Relaxed structures: Rb2CaBr4

In Rb2CaBr4, every Rb atom was replaced by Na or K. Each began in the structure of Rb2CaBr4, and the atoms and the lattice relaxed within its symmetry.

Rb2CaBr4 (I4/mmm), unstable to distortion according to a learned potential, relaxed in PBEsol (VASP):
{"group": "I4/mmm", "cell": {"a": 5.583, "c": 17.098}, "sites": [["Br", "4c", 0, 0.5, 0], ["Br", "4e", 0, 0, 0.1657], ["Ca", "2a", 0, 0, 0], ["Rb", "4e", 0, 0, 0.3602]]}

Rb2CaBr4 (I4/mmm), unstable to distortion according to a learned potential, relaxed in r2SCAN (VASP):
{"group": "I4/mmm", "cell": {"a": 5.634, "c": 17.331}, "sites": [["Br", "4c", 0, 0.5, 0], ["Br", "4e", 0, 0, 0.1655], ["Ca", "2a", 0, 0, 0], ["Rb", "4e", 0, 0, 0.3599]]}

Rb2CaBr4 (I4/mmm), unstable to distortion according to a learned potential, relaxed in rMS-RPBEl (VASP):
{"group": "I4/mmm", "cell": {"a": 5.839, "c": 18.04}, "sites": [["Br", "4c", 0, 0.5, 0], ["Br", "4e", 0, 0, 0.1625], ["Ca", "2a", 0, 0, 0], ["Rb", "4e", 0, 0, 0.3575]]}

Rb2CaBr4 (I4/mmm), unstable to distortion according to a learned potential, relaxed in LAK (VASP):
{"group": "I4/mmm", "cell": {"a": 5.632, "c": 17.247}, "sites": [["Br", "4c", 0, 0.5, 0], ["Br", "4e", 0, 0, 0.1669], ["Ca", "2a", 0, 0, 0], ["Rb", "4e", 0, 0, 0.3604]]}

Na2CaBr4 (I4/mmm), unstable to distortion according to a learned potential, relaxed in HSE06 (VASP):
{"group": "I4/mmm", "cell": {"a": 5.654, "c": 15.343}, "sites": [["Br", "4c", 0, 0.5, 0], ["Br", "4e", 0, 0, 0.1834], ["Ca", "2a", 0, 0, 0], ["Na", "4e", 0, 0, 0.3623]]}

Na2CaBr4 (I4/mmm), unstable to distortion according to a learned potential, relaxed in PBEsol (VASP):
{"group": "I4/mmm", "cell": {"a": 5.565, "c": 15.181}, "sites": [["Br", "4c", 0, 0.5, 0], ["Br", "4e", 0, 0, 0.1831], ["Ca", "2a", 0, 0, 0], ["Na", "4e", 0, 0, 0.3639]]}

Na2CaBr4 (I4/mmm), unstable to distortion according to a learned potential, relaxed in r2SCAN (VASP):
{"group": "I4/mmm", "cell": {"a": 5.626, "c": 15.213}, "sites": [["Br", "4c", 0, 0.5, 0], ["Br", "4e", 0, 0, 0.1846], ["Ca", "2a", 0, 0, 0], ["Na", "4e", 0, 0, 0.3652]]}

Na2CaBr4 (I4/mmm), unstable to distortion according to a learned potential, relaxed in rMS-RPBEl (VASP):
{"group": "I4/mmm", "cell": {"a": 5.8, "c": 15.861}, "sites": [["Br", "4c", 0, 0.5, 0], ["Br", "4e", 0, 0, 0.181], ["Ca", "2a", 0, 0, 0], ["Na", "4e", 0, 0, 0.3571]]}

Na2CaBr4 (I4/mmm), unstable to distortion according to a learned potential, relaxed in LAK (VASP):
{"group": "I4/mmm", "cell": {"a": 5.643, "c": 15.2}, "sites": [["Br", "4c", 0, 0.5, 0], ["Br", "4e", 0, 0, 0.1858], ["Ca", "2a", 0, 0, 0], ["Na", "4e", 0, 0, 0.3656]]}

K2CaBr4 (I4/mmm), unstable to distortion according to a learned potential, relaxed in PBEsol (VASP):
{"group": "I4/mmm", "cell": {"a": 5.57, "c": 16.53}, "sites": [["Br", "4c", 0, 0.5, 0], ["Br", "4e", 0, 0, 0.1704], ["Ca", "2a", 0, 0, 0], ["K", "4e", 0, 0, 0.3612]]}

K2CaBr4 (I4/mmm), unstable to distortion according to a learned potential, relaxed in r2SCAN (VASP):
{"group": "I4/mmm", "cell": {"a": 5.617, "c": 16.709}, "sites": [["Br", "4c", 0, 0.5, 0], ["Br", "4e", 0, 0, 0.1706], ["Ca", "2a", 0, 0, 0], ["K", "4e", 0, 0, 0.3612]]}

K2CaBr4 (I4/mmm), unstable to distortion according to a learned potential, relaxed in rMS-RPBEl (VASP):
{"group": "I4/mmm", "cell": {"a": 5.811, "c": 17.347}, "sites": [["Br", "4c", 0, 0.5, 0], ["Br", "4e", 0, 0, 0.1679], ["Ca", "2a", 0, 0, 0], ["K", "4e", 0, 0, 0.3581]]}

K2CaBr4 (I4/mmm), unstable to distortion according to a learned potential, relaxed in LAK (VASP):
{"group": "I4/mmm", "cell": {"a": 5.622, "c": 16.609}, "sites": [["Br", "4c", 0, 0.5, 0], ["Br", "4e", 0, 0, 0.1721], ["Ca", "2a", 0, 0, 0], ["K", "4e", 0, 0, 0.3622]]}

K2CaBr4 (I4/mmm), held on the lattice of Rb2CaBr4, relaxed in HSE06 (VASP):
{"group": "I4/mmm", "cell": {"a": 5.674, "c": 17.411}, "sites": [["Br", "4c", 0, 0.5, 0], ["Br", "4e", 0, 0, 0.1668], ["Ca", "2a", 0, 0, 0], ["K", "4e", 0, 0, 0.3567]]}

K2CaBr4 (I4/mmm), held on the lattice of Rb2CaBr4, relaxed in PBEsol (VASP):
{"group": "I4/mmm", "cell": {"a": 5.583, "c": 17.098}, "sites": [["Br", "4c", 0, 0.5, 0], ["Br", "4e", 0, 0, 0.1674], ["Ca", "2a", 0, 0, 0], ["K", "4e", 0, 0, 0.358]]}

K2CaBr4 (I4/mmm), held on the lattice of Rb2CaBr4, relaxed in r2SCAN (VASP):
{"group": "I4/mmm", "cell": {"a": 5.634, "c": 17.331}, "sites": [["Br", "4c", 0, 0.5, 0], ["Br", "4e", 0, 0, 0.1673], ["Ca", "2a", 0, 0, 0], ["K", "4e", 0, 0, 0.3579]]}

K2CaBr4 (I4/mmm), held on the lattice of Rb2CaBr4, relaxed in rMS-RPBEl (VASP):
{"group": "I4/mmm", "cell": {"a": 5.839, "c": 18.044}, "sites": [["Br", "4c", 0, 0.5, 0], ["Br", "4e", 0, 0, 0.1643], ["Ca", "2a", 0, 0, 0], ["K", "4e", 0, 0, 0.3556]]}

K2CaBr4 (I4/mmm), held on the lattice of Rb2CaBr4, relaxed in LAK (VASP):
{"group": "I4/mmm", "cell": {"a": 5.633, "c": 17.246}, "sites": [["Br", "4c", 0, 0.5, 0], ["Br", "4e", 0, 0, 0.1689], ["Ca", "2a", 0, 0, 0], ["K", "4e", 0, 0, 0.358]]}
